Relaxed structures from a DFT study of Al in place of Hf at the 180° domain wall on (100) in polar orthorhombic (Pca21) HfO2

They can include metastable forms and reference structures, such as a clean host or a free molecule. Learned potentials proposed many of the starting structures, and made any amorphous part.

The defect with the wall at one place (AlHf63O128, charge -1), relaxed in r2SCAN+rVV10:
192
Lattice="5.0433 5.0175 0 -5.0433 5.0175 0 0.0001 -0.3324 41.897" pbc="T T T"
O -1.248 3.889 0.122
O 3.796 3.889 0.12
O -3.811 6.072 0.514
O 1.233 6.072 0.514
Hf -0.185 2.403 1.131
Hf -0.185 7.421 1.131
Hf -2.666 4.716 1.471
Hf 2.377 4.716 1.471
O -1.005 5.812 2.101
O 4.038 5.812 2.101
O 1.097 3.356 2.5
O 1.097 8.374 2.5
O -1.434 3.381 2.732
O -1.434 8.398 2.731
O -3.456 5.731 3.211
O 1.587 5.731 3.211
Hf -0.185 4.739 3.759
Hf -0.185 9.756 3.759
Hf 2.344 2.375 4.092
Hf 2.344 7.392 4.092
O -0.906 1.384 4.662
O -0.906 6.402 4.662
O 1.078 3.738 5.136
O 1.078 8.755 5.136
O -1.442 3.744 5.342
O 3.601 3.744 5.341
O -3.416 6.4 5.846
O 1.628 6.4 5.846
Hf -0.189 2.373 6.386
Hf -0.189 7.39 6.386
Hf -2.709 4.71 6.717
Hf 2.334 4.71 6.717
O -0.892 5.694 7.256
O 4.151 5.694 7.256
O 1.079 3.337 7.765
O 1.079 8.355 7.765
O -1.446 3.336 7.959
O -1.446 8.354 7.959
O -3.421 5.688 8.465
O 1.623 5.688 8.466
Hf -0.19 4.694 9.008
Hf -0.19 9.711 9.008
Hf 2.327 2.361 9.341
Hf 2.327 7.378 9.341
O -0.909 1.357 9.875
O -0.909 6.375 9.876
O 1.065 3.714 10.383
O 1.065 8.732 10.383
O -1.453 3.708 10.591
O 3.59 3.708 10.591
O -3.441 6.366 11.059
O 1.602 6.365 11.059
Hf -0.199 2.327 11.634
Hf -0.199 7.344 11.634
Hf -2.732 4.692 11.966
Hf 2.311 4.692 11.966
O -0.96 5.684 12.519
O 4.083 5.684 12.518
O 1.064 3.32 12.989
O 1.064 8.338 12.989
O -1.455 3.299 13.226
O -1.455 8.316 13.225
O -3.563 5.743 13.617
O 1.481 5.743 13.618
Hf -0.174 4.646 14.259
Hf -0.174 9.663 14.259
Hf 2.307 2.321 14.591
Hf 2.307 7.339 14.591
O -1.34 5.973 15.222
O 3.704 5.973 15.222
O -3.821 3.782 15.6
O 1.223 3.782 15.6
O -1.278 3.516 15.839
O -1.277 8.533 15.838
O 1.282 1.32 16.204
O 1.281 6.337 16.203
Hf -2.36 4.973 16.882
Hf 2.683 4.972 16.88
Hf 0.124 2.647 17.212
Hf 0.124 7.665 17.211
O -1.54 1.561 17.808
O -1.538 6.578 17.809
O -3.642 4.001 18.213
O 1.401 4.002 18.212
O 3.926 3.976 18.448
O -1.116 3.974 18.451
O 0.907 1.61 18.908
O 0.908 6.628 18.909
Hf -2.364 2.608 19.505
Hf 2.679 2.612 19.506
Hf -4.901 4.973 19.838
Hf 0.144 4.976 19.837
O -1.663 5.946 20.368
O 3.384 5.947 20.371
O -3.645 3.587 20.847
O 1.396 3.588 20.845
O -1.121 3.593 21.058
O -1.119 8.602 21.055
O 0.855 0.929 21.556
O 0.849 5.945 21.558
Hf -2.385 4.932 22.125
Hf 2.659 4.933 22.137
Hf 0.123 2.605 22.463
Hf 0.135 7.617 22.468
O -1.702 1.621 22.965
O -1.679 6.624 22.963
O -3.651 3.965 23.477
O 1.377 3.97 23.477
O -1.139 3.945 23.691
O 3.909 3.963 23.664
O 0.832 1.603 24.163
O 0.806 6.63 24.207
Hf 2.648 2.578 24.734
Hf -2.396 2.603 24.778
Hf -4.892 4.934 25.07
Hf 0.07 4.936 25.122
O -1.766 5.882 25.582
O 3.396 5.924 25.57
O 1.365 3.541 26.079
O -3.653 3.582 26.092
O -1.122 8.538 26.263
O -1.187 3.641 26.393
O 0.861 0.883 26.797
O 0.916 5.91 26.775
Al -2.546 5.029 27.187
Hf 2.691 4.876 27.314
Hf 0.122 2.591 27.663
Hf 0.204 7.581 27.652
O -1.673 6.414 28.14
O -1.633 1.5 28.189
O -3.477 3.958 28.613
O 1.486 3.907 28.692
O 4.005 3.837 28.871
O -0.956 3.743 29.061
O 0.893 1.539 29.412
O 0.873 6.588 29.4
Hf -2.313 7.438 29.848
Hf -2.308 2.519 29.922
Hf -4.804 4.839 30.219
Hf 0.228 4.84 30.264
O -1.596 5.819 30.827
O 3.452 5.823 30.791
O -3.56 3.482 31.307
O 1.489 3.453 31.311
O -1.027 8.473 31.49
O -1.045 3.478 31.583
O 0.918 0.789 32.025
O 0.949 5.823 32.037
Hf -2.305 4.83 32.548
Hf 2.76 4.81 32.506
Hf 0.231 2.489 32.867
Hf 0.223 7.51 32.856
O -1.584 1.475 33.436
O -1.582 6.509 33.434
O -3.558 3.833 33.939
O 1.492 3.844 33.941
O 4.008 3.844 34.128
O -1.041 3.839 34.16
O 0.942 1.48 34.65
O 0.922 6.508 34.654
Hf -2.296 2.455 35.151
Hf 2.753 2.471 35.155
Hf -4.808 4.801 35.486
Hf 0.236 4.802 35.488
O -1.582 5.802 36.064
O 3.464 5.795 36.063
O -3.553 3.437 36.558
O 1.49 3.434 36.561
O -1.033 3.436 36.774
O -1.031 8.453 36.764
O 0.948 0.77 37.248
O 0.954 5.789 37.25
Hf -2.296 4.805 37.779
Hf 2.748 4.803 37.782
Hf 0.234 2.442 38.113
Hf 0.236 7.459 38.112
O -1.536 1.44 38.703
O -1.535 6.459 38.701
O -3.559 3.791 39.17
O 1.484 3.792 39.171
O -1.048 3.821 39.405
O 3.996 3.821 39.401
O 1.054 1.365 39.812
O 1.052 6.384 39.812
Hf -2.325 2.454 40.404
Hf 2.719 2.454 40.403
Hf -4.807 4.77 40.741
Hf 0.236 4.77 40.742
O -1.185 1.099 41.399
O -1.185 6.116 41.4
O 1.294 3.286 41.782
O 1.294 8.304 41.782

The defect with the wall at one place (AlHf63O128, charge -1), relaxed in r2SCAN+rVV10:
192
Lattice="5.0433 5.0175 0 -5.0433 5.0175 0 0.0001 -0.3324 41.897" pbc="T T T"
O -1.309 3.866 0.121
O 3.734 3.866 0.12
O -3.874 6.061 0.487
O 1.172 6.062 0.485
Hf -0.235 2.405 1.166
Hf -0.233 7.423 1.165
Hf -2.721 4.73 1.497
Hf 2.321 4.728 1.495
O -1.059 5.821 2.088
O 3.977 5.823 2.086
O 1.04 3.379 2.496
O 1.042 8.395 2.486
O -1.486 3.407 2.736
O -1.486 8.422 2.734
O -3.514 5.774 3.186
O 1.527 5.767 3.187
Hf -0.244 4.772 3.792
Hf 4.8 4.774 3.791
Hf 2.286 2.412 4.122
Hf 2.292 7.414 4.125
O -0.946 1.435 4.651
O -0.968 6.442 4.657
O 1.029 3.792 5.135
O 1.035 8.804 5.103
O -1.492 3.785 5.347
O 3.545 3.796 5.346
O 1.566 6.438 5.834
O -3.48 6.455 5.836
Hf -0.23 2.452 6.427
Hf -0.238 7.466 6.416
Hf -2.74 4.788 6.73
Hf 2.281 4.767 6.772
O -0.928 5.769 7.263
O 4.083 5.785 7.252
O 1.044 8.457 7.692
O 1.025 3.417 7.785
O -1.485 3.442 7.978
O -1.491 8.429 7.973
O -3.455 5.781 8.451
O 1.584 5.785 8.488
Hf 4.812 4.8 9.018
Hf -0.242 4.8 9.063
Hf 2.311 2.377 9.434
Hf 2.307 7.494 9.359
O -0.876 1.53 9.884
O -0.896 6.516 9.873
O 0.953 8.717 10.218
O 1.037 3.795 10.409
O 3.555 3.869 10.59
O -1.568 3.918 10.668
O -3.372 6.372 11.144
O 1.631 6.478 11.094
Hf -0.208 2.524 11.63
Hf -0.125 7.57 11.618
Hf 2.35 4.835 11.969
Al -2.496 4.989 12.098
O -0.918 0.853 12.508
O -0.86 5.862 12.486
O 1.182 8.617 12.893
O 1.118 3.482 13.021
O -1.396 3.545 13.187
O -1.369 8.518 13.2
O -3.277 5.842 13.704
O 1.649 5.883 13.717
Hf -0.154 4.895 14.212
Hf 4.969 4.896 14.161
Hf 2.393 2.539 14.549
Hf -2.65 2.567 14.504
O -0.802 1.58 15.07
O -0.827 6.587 15.114
O -3.907 3.909 15.596
O 1.131 3.926 15.623
O -1.396 3.93 15.797
O 3.662 3.936 15.795
O 1.688 1.573 16.329
O 1.71 6.605 16.327
Hf -0.138 2.562 16.81
Hf -0.126 7.586 16.815
Hf 2.387 4.895 17.146
Hf -2.656 4.894 17.159
O -0.831 0.874 17.708
O -0.837 5.893 17.711
O 1.12 3.541 18.235
O 1.122 8.566 18.233
O -1.399 3.538 18.412
O 3.647 3.539 18.413
O -3.352 5.892 18.945
O 1.687 5.893 18.942
Hf -0.143 4.921 19.435
Hf 4.898 4.923 19.436
Hf -2.671 2.581 19.776
Hf 2.372 2.585 19.775
O -0.844 1.599 20.329
O -0.842 6.616 20.329
O -3.93 3.955 20.848
O 1.114 3.957 20.851
O -1.409 3.959 21.032
O 3.634 3.96 21.032
O 1.667 1.611 21.553
O 1.669 6.629 21.554
Hf -0.152 2.598 22.061
Hf -0.153 7.615 22.06
Hf -2.683 4.928 22.395
Hf 2.36 4.927 22.396
O -0.872 0.918 22.954
O -0.872 5.936 22.955
O 1.097 3.579 23.464
O 1.097 8.597 23.462
O -1.421 3.581 23.666
O 3.622 3.581 23.666
O -3.404 5.939 24.143
O 1.639 5.939 24.144
Hf -0.166 4.967 24.688
Hf 4.877 4.967 24.687
Hf -2.702 2.603 25.02
Hf 2.341 2.602 25.021
O -0.929 1.606 25.602
O -0.929 6.623 25.602
O -3.949 3.971 26.067
O 1.094 3.971 26.067
O -1.424 3.995 26.301
O 3.619 3.995 26.301
O 1.515 1.554 26.702
O 1.515 6.571 26.702
Hf -0.146 2.643 27.313
Hf -0.146 7.66 27.313
Hf -2.706 4.968 27.644
Hf 2.337 4.968 27.644
O -1.306 1.315 28.307
O -1.306 6.333 28.307
O 1.254 3.511 28.676
O 1.254 8.528 28.675
O -1.247 3.776 28.915
O 3.796 3.776 28.915
O -3.727 5.968 29.288
O 1.316 5.969 29.288
Hf -2.331 2.317 29.934
Hf -2.331 7.335 29.934
Hf -4.891 4.642 30.265
Hf 0.152 4.642 30.265
O -1.503 5.738 30.894
O 3.54 5.738 30.894
O 1.431 3.293 31.287
O 1.431 8.31 31.287
O -1.088 3.318 31.528
O -1.088 8.336 31.528
O -4.103 5.682 31.988
O 0.94 5.682 31.988
Hf -2.335 4.687 32.559
Hf 2.708 4.687 32.559
Hf 0.175 2.319 32.889
Hf 0.175 7.336 32.889
O -1.621 6.358 33.456
O 3.422 6.358 33.456
O -3.615 3.703 33.919
O 1.428 3.703 33.919
O -1.091 3.705 34.137
O 3.952 3.705 34.137
O 0.894 1.347 34.628
O 0.894 6.364 34.628
Hf -2.352 2.358 35.188
Hf -2.352 7.376 35.188
Hf -4.876 4.689 35.514
Hf 0.167 4.689 35.514
O -1.634 5.694 36.057
O 3.409 5.694 36.057
O -3.621 3.337 36.549
O 1.422 3.337 36.55
O -1.102 3.343 36.767
O -1.102 8.361 36.767
O 0.889 0.689 37.23
O 0.889 5.706 37.23
Hf -2.36 4.723 37.812
Hf 2.683 4.723 37.812
Hf 0.167 2.353 38.143
Hf 0.168 7.37 38.143
O -1.605 1.366 38.694
O -1.605 6.384 38.694
O -3.634 3.729 39.158
O 1.409 3.729 39.16
O -1.116 3.75 39.401
O 3.928 3.75 39.401
O 0.993 1.304 39.793
O 0.993 6.321 39.792
Hf -2.402 2.41 40.437
Hf 2.642 2.409 40.437
Hf -4.886 4.731 40.769
Hf 0.157 4.73 40.77
O -1.242 1.077 41.393
O -1.243 6.093 41.393
O 1.236 3.265 41.775
O 1.236 8.284 41.771

The defect with the wall at one place (AlHf63O128, charge -1), relaxed in r2SCAN+rVV10:
192
Lattice="5.0433 5.0175 0 -5.0433 5.0175 0 0.0001 -0.3324 41.897" pbc="T T T"
O -1.263 3.898 0.12
O 3.78 3.898 0.12
O -3.828 6.082 0.51
O 1.216 6.082 0.51
Hf -0.203 2.412 1.141
Hf -0.203 7.43 1.141
Hf -2.684 4.726 1.481
Hf 2.359 4.726 1.481
O -1.022 5.82 2.097
O 4.021 5.82 2.097
O 1.079 3.364 2.5
O 1.079 8.381 2.5
O -1.452 3.39 2.731
O -1.452 8.408 2.731
O -3.475 5.74 3.207
O 1.569 5.74 3.207
Hf -0.204 4.746 3.769
Hf -0.204 9.763 3.769
Hf 2.325 2.382 4.102
Hf 2.325 7.4 4.102
O -0.923 1.394 4.658
O -0.923 6.412 4.658
O 1.06 3.747 5.135
O 1.06 8.765 5.136
O -1.461 3.751 5.341
O 3.582 3.751 5.34
O -3.434 6.407 5.843
O 1.609 6.407 5.843
Hf -0.208 2.382 6.395
Hf -0.208 7.399 6.395
Hf -2.727 4.719 6.727
Hf 2.316 4.719 6.727
O -0.91 5.702 7.253
O 4.133 5.702 7.253
O 1.061 3.344 7.764
O 1.061 8.361 7.764
O -1.464 3.346 7.958
O -1.464 8.364 7.958
O -3.44 5.698 8.461
O 1.604 5.698 8.462
Hf -0.208 4.701 9.018
Hf -0.208 9.718 9.018
Hf 2.309 2.368 9.35
Hf 2.309 7.386 9.351
O -0.926 1.367 9.872
O -0.926 6.384 9.872
O 1.048 3.723 10.382
O 1.048 8.742 10.383
O -1.471 3.715 10.591
O 3.572 3.715 10.59
O -3.46 6.372 11.055
O 1.583 6.373 11.055
Hf -0.217 2.335 11.645
Hf -0.217 7.354 11.644
Hf -2.75 4.702 11.978
Hf 2.294 4.702 11.975
O -0.979 5.693 12.515
O 4.064 5.693 12.516
O 1.047 3.33 12.986
O 1.046 8.345 12.989
O -1.472 3.309 13.229
O -1.473 8.327 13.225
O -3.585 5.753 13.613
O 1.461 5.754 13.613
Hf -0.19 4.654 14.27
Hf -0.193 9.669 14.271
Hf 2.289 2.33 14.599
Hf 2.289 7.343 14.602
O -1.362 5.979 15.217
O 3.687 5.981 15.222
O -3.84 3.788 15.6
O 1.2 3.785 15.595
O -1.3 3.529 15.846
O -1.298 8.538 15.843
O 1.264 1.326 16.198
O 1.258 6.34 16.198
Hf -2.385 4.979 16.888
Hf 2.661 4.977 16.9
Hf 0.098 2.651 17.219
Hf 0.11 7.666 17.225
O -1.569 1.568 17.809
O -1.546 6.569 17.813
O -3.658 4.005 18.207
O 1.37 4.011 18.204
O -1.141 3.958 18.481
O 3.907 3.979 18.45
O 0.9 1.607 18.879
O 0.881 6.636 18.925
Hf -2.388 2.625 19.546
Hf 2.655 2.605 19.501
Hf -4.887 4.984 19.83
Hf 0.067 4.991 19.877
O -1.732 5.941 20.38
O 3.436 5.984 20.375
O -3.663 3.617 20.831
O 1.357 3.587 20.821
O -1.126 8.584 21.041
O -1.194 3.697 21.181
O 0.893 0.933 21.548
O 0.934 5.964 21.523
Al -2.523 5.068 21.959
Hf 2.691 4.915 22.084
Hf 0.12 2.627 22.424
Hf 0.205 7.622 22.416
O -1.655 6.449 22.921
O -1.62 1.529 22.968
O 1.484 3.939 23.45
O -3.474 3.992 23.369
O 4.007 3.875 23.644
O -0.953 3.776 23.832
O 0.898 1.573 24.175
O 0.882 6.62 24.161
Hf -2.311 7.475 24.618
Hf -2.307 2.555 24.691
Hf -4.806 4.88 24.986
Hf 0.226 4.879 25.03
O -1.595 5.855 25.597
O 3.453 5.86 25.562
O -3.563 3.522 26.072
O 1.486 3.493 26.077
O -1.048 3.514 26.349
O -1.029 8.509 26.257
O 0.916 0.828 26.796
O 0.946 5.861 26.806
Hf 2.757 4.846 27.274
Hf -2.307 4.866 27.316
Hf 0.227 2.528 27.635
Hf 0.219 7.549 27.624
O -1.592 1.516 28.2
O -1.59 6.551 28.198
O -3.561 3.871 28.71
O 1.489 3.881 28.711
O -1.043 3.88 28.921
O 4.006 3.884 28.889
O 0.928 1.521 29.427
O 0.909 6.548 29.43
Hf -2.3 2.492 29.915
Hf 2.749 2.507 29.919
Hf -4.817 4.839 30.257
Hf 0.227 4.84 30.258
O -1.605 5.826 30.817
O 3.441 5.819 30.817
O -3.562 3.468 31.332
O 1.482 3.466 31.335
O -1.04 3.462 31.519
O -1.039 8.479 31.51
O 0.914 0.792 32.046
O 0.92 5.811 32.049
Hf -2.302 4.826 32.538
Hf 2.742 4.825 32.542
Hf 0.22 2.493 32.88
Hf 0.222 7.51 32.879
O -1.602 1.497 33.434
O -1.602 6.516 33.433
O -3.563 3.849 33.951
O 1.48 3.849 33.953
O -1.047 3.85 34.136
O 3.997 3.851 34.133
O 0.917 1.496 34.657
O 0.915 6.515 34.657
Hf -2.304 2.475 35.166
Hf 2.74 2.474 35.166
Hf -4.82 4.809 35.499
Hf 0.223 4.809 35.499
O -1.598 5.802 36.059
O 3.445 5.802 36.059
O -3.567 3.441 36.565
O 1.476 3.441 36.565
O -1.045 3.444 36.766
O -1.045 8.461 36.764
O 0.934 0.777 37.249
O 0.935 5.795 37.249
Hf -2.31 4.811 37.791
Hf 2.733 4.811 37.791
Hf 0.22 2.448 38.125
Hf 0.22 7.466 38.125
O -1.554 1.452 38.697
O -1.554 6.469 38.697
O -3.575 3.802 39.172
O 1.468 3.802 39.173
O -1.063 3.83 39.401
O 3.981 3.83 39.401
O 1.037 1.375 39.809
O 1.036 6.393 39.809
Hf -2.342 2.465 40.413
Hf 2.701 2.466 40.413
Hf -4.824 4.779 40.752
Hf 0.219 4.779 40.752
O -1.201 1.109 41.395
O -1.201 6.127 41.395
O 1.279 3.294 41.782
O 1.279 8.312 41.782

The defect with the wall at one place (AlHf63O128, charge -1), relaxed in r2SCAN+rVV10:
192
Lattice="5.0433 5.0175 0 -5.0433 5.0175 0 0.0001 -0.3324 41.897" pbc="T T T"
O -1.279 3.885 0.119
O 3.765 3.885 0.119
O -3.84 6.084 0.484
O 1.203 6.084 0.484
Hf -0.185 2.44 1.143
Hf -0.185 7.457 1.143
Hf -2.67 4.77 1.47
Hf 2.373 4.77 1.47
O -1.017 5.865 2.095
O 4.026 5.865 2.095
O 1.091 3.43 2.491
O 1.091 8.448 2.491
O -1.431 3.451 2.729
O -1.431 8.468 2.729
O -3.457 5.823 3.189
O 1.586 5.823 3.189
Hf -0.188 4.831 3.765
Hf 4.855 4.831 3.765
Hf 2.347 2.464 4.096
Hf 2.347 7.482 4.096
O -0.891 1.495 4.652
O -0.891 6.513 4.652
O 1.095 3.857 5.125
O 1.095 8.875 5.125
O -1.433 3.862 5.332
O 3.61 3.862 5.332
O -3.406 6.525 5.839
O 1.637 6.525 5.839
Hf -0.167 2.522 6.389
Hf -0.168 7.54 6.389
Hf -2.682 4.85 6.723
Hf 2.362 4.85 6.723
O -0.869 0.83 7.243
O -0.869 5.847 7.243
O 1.102 3.501 7.759
O 1.102 8.518 7.759
O -1.415 3.504 7.948
O -1.415 8.521 7.948
O -3.377 5.864 8.461
O 1.666 5.864 8.461
Hf -0.161 4.888 9.01
Hf 4.883 4.888 9.01
Hf 2.364 2.543 9.347
Hf 2.364 7.561 9.348
O -0.85 1.574 9.857
O -0.85 6.592 9.857
O -3.929 3.935 10.375
O 1.115 3.935 10.374
O -1.412 3.928 10.567
O 3.631 3.929 10.565
O 1.662 1.583 11.075
O 1.662 6.601 11.076
Hf -0.145 2.592 11.637
Hf -0.145 7.609 11.636
Hf -2.666 4.919 11.97
Hf 2.376 4.918 11.967
O -0.859 0.905 12.478
O -0.856 5.921 12.477
O 1.116 3.572 12.989
O 1.116 8.588 12.99
O -1.401 3.582 13.206
O 3.643 3.582 13.2
O 1.661 5.947 13.67
O -3.384 5.95 13.667
Hf -0.137 4.97 14.265
Hf 4.904 4.969 14.259
Hf -2.666 2.593 14.598
Hf 2.376 2.6 14.596
O -0.893 1.618 15.123
O -0.89 6.64 15.119
O -3.896 3.989 15.583
O 1.145 3.987 15.583
O -1.375 4.005 15.845
O 3.665 4.012 15.838
O 1.541 1.558 16.24
O 1.543 6.579 16.254
Hf -0.09 2.688 16.887
Hf -0.09 7.723 16.884
Hf -2.635 5.006 17.213
Hf 2.412 5.012 17.237
O -1.235 1.376 17.841
O -1.227 6.381 17.814
O 1.303 3.528 18.185
O 1.323 8.547 18.186
O -1.198 3.846 18.503
O 3.866 3.854 18.482
O -3.534 5.941 18.878
O 1.535 5.899 18.93
Hf -2.26 7.416 19.505
Hf -2.264 2.398 19.568
Hf -4.75 4.668 19.893
Hf 0.179 4.691 19.868
O -1.004 1.157 20.542
O -1.004 6.219 20.455
O 1.242 8.073 20.735
O 1.315 3.173 20.808
O -1.183 8.593 21.095
O -1.297 3.653 21.199
O -3.818 5.528 21.57
O 1.091 5.592 21.553
Hf 0.035 2.121 22.275
Hf 2.59 4.543 22.279
Hf 0.004 7.153 22.262
Al -2.44 4.569 22.373
O -1.663 6.089 23.005
O 3.421 6.17 23.037
O -3.622 3.57 23.4
O 1.359 3.5 23.464
O -1.125 3.503 23.718
O -1.132 8.48 23.702
O 0.814 1.186 24.127
O 0.856 6.196 24.106
Hf -2.42 2.219 24.68
Hf -2.432 7.151 24.675
Hf 0.109 4.532 24.996
Hf 0.122 9.541 24.989
O -1.69 5.518 25.598
O 3.352 5.526 25.569
O 1.374 3.185 26.08
O 1.372 8.211 26.081
O -1.155 3.18 26.31
O -1.15 8.189 26.291
O -4.216 5.548 26.782
O 0.824 5.552 26.789
Hf -2.398 4.563 27.312
Hf 2.648 4.566 27.282
Hf 0.128 2.227 27.631
Hf 0.121 7.244 27.632
O -1.697 6.26 28.201
O 3.346 6.259 28.198
O -3.664 3.602 28.71
O 1.383 3.606 28.708
O -1.136 3.61 28.904
O -1.135 8.63 28.897
O 0.832 1.261 29.422
O 0.827 6.282 29.427
Hf -2.394 2.25 29.917
Hf -2.393 7.275 29.918
Hf 0.133 4.584 30.258
Hf 0.131 9.601 30.257
O -1.684 5.591 30.812
O 3.36 5.588 30.812
O 1.4 3.243 31.334
O 1.4 8.261 31.333
O -1.127 3.239 31.517
O -1.127 8.257 31.515
O 0.83 0.579 32.041
O 0.832 5.597 32.042
Hf -2.378 4.63 32.54
Hf 2.665 4.629 32.543
Hf 0.147 2.288 32.88
Hf 0.148 7.305 32.88
O -1.682 6.329 33.431
O 3.361 6.328 33.431
O -3.64 3.672 33.948
O 1.403 3.672 33.949
O -1.115 3.675 34.134
O 3.929 3.675 34.133
O 0.854 1.329 34.653
O 0.854 6.347 34.653
Hf -2.375 2.324 35.166
Hf -2.374 7.341 35.166
Hf -4.888 4.652 35.501
Hf 0.155 4.652 35.501
O -1.65 5.667 36.055
O 3.393 5.667 36.055
O -3.622 3.313 36.563
O 1.421 3.312 36.563
O -1.107 3.316 36.769
O -1.107 8.334 36.769
O 0.878 0.66 37.243
O 0.878 5.678 37.243
Hf -2.359 4.71 37.793
Hf 2.684 4.71 37.793
Hf 0.176 2.344 38.125
Hf 0.176 7.361 38.125
O -1.598 1.351 38.706
O -1.598 6.368 38.706
O -3.624 3.723 39.165
O 1.419 3.723 39.165
O -1.103 3.744 39.403
O 3.941 3.744 39.403
O 1.004 1.31 39.801
O 1.004 6.327 39.801
Hf -2.385 2.403 40.42
Hf 2.659 2.404 40.42
Hf -4.87 4.734 40.747
Hf 0.173 4.734 40.747
O -1.216 1.09 41.412
O -1.216 6.107 41.412
O 1.267 3.289 41.775
O 1.267 8.307 41.775

The defect with the wall at one place (AlHf63O128, charge -1), relaxed in r2SCAN+rVV10:
192
Lattice="5.0433 5.0175 0 -5.0433 5.0175 0 0.0001 -0.3324 41.897" pbc="T T T"
O -1.276 3.889 0.118
O 3.767 3.889 0.118
O -3.838 6.076 0.498
O 1.205 6.076 0.498
Hf -0.202 2.418 1.141
Hf -0.202 7.435 1.141
Hf -2.683 4.737 1.477
Hf 2.36 4.737 1.477
O -1.021 5.829 2.097
O 4.022 5.829 2.097
O 1.082 3.38 2.496
O 1.082 8.398 2.496
O -1.445 3.406 2.73
O -1.445 8.423 2.73
O -3.466 5.763 3.203
O 1.577 5.763 3.203
Hf -0.195 4.766 3.769
Hf -0.195 9.784 3.769
Hf 2.339 2.402 4.103
Hf 2.339 7.42 4.103
O -0.903 1.423 4.658
O -0.903 6.44 4.658
O 1.081 3.777 5.134
O 1.081 8.795 5.134
O -1.442 3.782 5.338
O 3.601 3.782 5.338
O -3.41 6.44 5.848
O 1.633 6.44 5.848
Hf -0.182 2.423 6.397
Hf -0.182 7.441 6.397
Hf -2.696 4.755 6.732
Hf 2.347 4.755 6.732
O -0.874 5.739 7.251
O 4.169 5.739 7.251
O 1.091 3.388 7.769
O 1.092 8.405 7.769
O -1.431 3.389 7.954
O -1.431 8.406 7.954
O -3.389 5.742 8.475
O 1.654 5.742 8.476
Hf -0.17 4.754 9.02
Hf -0.17 9.771 9.019
Hf 2.355 2.417 9.36
Hf 2.355 7.435 9.36
O -0.859 1.44 9.864
O -0.859 6.457 9.864
O 1.098 3.79 10.393
O 1.098 8.808 10.392
O -1.424 3.786 10.573
O 3.62 3.786 10.572
O -3.379 6.452 11.096
O 1.665 6.452 11.095
Hf -0.162 2.424 11.645
Hf -0.161 7.442 11.644
Hf -2.68 4.758 11.986
Hf 2.363 4.757 11.983
O -0.85 5.738 12.482
O 4.19 5.739 12.481
O 1.107 3.385 13.012
O 1.107 8.403 13.008
O -1.414 3.393 13.197
O -1.415 8.409 13.194
O -3.374 5.747 13.711
O 1.668 5.742 13.71
Hf -0.151 4.753 14.27
Hf 4.89 4.754 14.27
Hf 2.371 2.42 14.61
Hf 2.373 7.427 14.611
O -0.846 1.434 15.109
O -0.856 6.447 15.11
O -3.923 3.79 15.614
O 1.117 3.792 15.629
O -1.4 3.777 15.828
O 3.64 3.786 15.824
O -3.38 6.446 16.324
O 1.664 6.441 16.322
Hf -0.137 2.431 16.906
Hf -0.145 7.446 16.901
Hf -2.658 4.763 17.217
Hf 2.374 4.761 17.248
O -0.869 0.759 17.761
O -0.86 5.763 17.757
O 1.127 3.392 18.244
O 1.136 8.422 18.202
O -1.385 3.417 18.485
O -1.393 8.422 18.463
O -3.399 5.755 18.91
O 1.651 5.767 18.933
Hf 4.911 4.779 19.538
Hf -0.145 4.786 19.566
Hf 2.384 2.36 19.862
Hf 2.382 7.46 19.852
O -0.908 6.433 20.424
O -0.955 1.381 20.5
O 1.097 3.689 20.843
O 1.044 8.678 20.771
O 3.651 3.763 21.064
O -1.463 3.876 21.165
O 1.472 6.326 21.423
O -3.526 6.247 21.475
Hf -0.009 7.464 22.237
Hf 0.003 2.447 22.276
Al -2.526 4.928 22.255
Hf 2.519 4.871 22.256
O -1.523 6.247 23.037
O -1.478 1.309 23.088
O -3.585 3.876 23.348
O 1.388 3.763 23.448
O -1.048 3.659 23.744
O -1.102 8.706 23.67
O 0.95 6.398 24.012
O 0.903 1.415 24.088
Hf -2.387 2.443 24.661
Hf -2.389 7.377 24.651
Hf -4.902 4.786 24.947
Hf 0.128 4.778 24.976
O -1.648 5.755 25.603
O 3.388 5.767 25.579
O 1.389 3.404 26.049
O 1.381 8.434 26.028
O -1.14 3.405 26.312
O -1.131 8.41 26.27
O 0.856 0.746 26.755
O 0.865 5.777 26.752
Hf -2.389 4.764 27.296
Hf 2.665 4.761 27.265
Hf 0.141 2.429 27.612
Hf 0.133 7.449 27.607
O -1.667 6.445 28.189
O 3.376 6.44 28.191
O -3.647 3.777 28.684
O 1.399 3.786 28.688
O -1.125 3.79 28.9
O 3.922 3.791 28.885
O 0.854 1.429 29.401
O 0.843 6.451 29.403
Hf -2.377 2.41 29.902
Hf 2.669 2.421 29.904
Hf -4.895 4.754 30.243
Hf 0.149 4.754 30.243
O -1.671 5.749 30.803
O 3.374 5.745 30.804
O -3.632 3.395 31.314
O 1.412 3.393 31.318
O -1.111 3.388 31.508
O -1.11 8.405 31.504
O 0.849 0.723 32.028
O 0.853 5.741 32.029
Hf -2.367 4.761 32.528
Hf 2.677 4.76 32.531
Hf 0.158 2.424 32.869
Hf 0.159 7.441 32.868
O -1.663 1.432 33.422
O -1.662 6.45 33.422
O -3.623 3.787 33.938
O 1.42 3.787 33.939
O -1.103 3.789 34.128
O 3.941 3.789 34.127
O 0.865 1.437 34.644
O 0.864 6.455 34.644
Hf -2.358 2.421 35.158
Hf 2.685 2.42 35.158
Hf -4.872 4.754 35.492
Hf 0.171 4.754 35.493
O -1.642 5.756 36.05
O 3.401 5.756 36.049
O -3.611 3.396 36.555
O 1.432 3.396 36.556
O -1.091 3.399 36.762
O -1.091 8.416 36.762
O 0.893 0.736 37.238
O 0.893 5.754 37.238
Hf -2.349 4.775 37.787
Hf 2.694 4.775 37.786
Hf 0.185 2.411 38.121
Hf 0.185 7.428 38.121
O -1.586 1.413 38.694
O -1.586 6.43 38.694
O -3.608 3.77 39.164
O 1.436 3.77 39.165
O -1.092 3.797 39.4
O 3.951 3.797 39.4
O 1.011 1.348 39.8
O 1.011 6.366 39.8
Hf -2.37 2.438 40.413
Hf 2.674 2.439 40.413
Hf -4.851 4.758 40.749
Hf 0.192 4.758 40.749
O -1.215 1.099 41.399
O -1.216 6.117 41.399
O 1.266 3.288 41.777
O 1.266 8.306 41.777
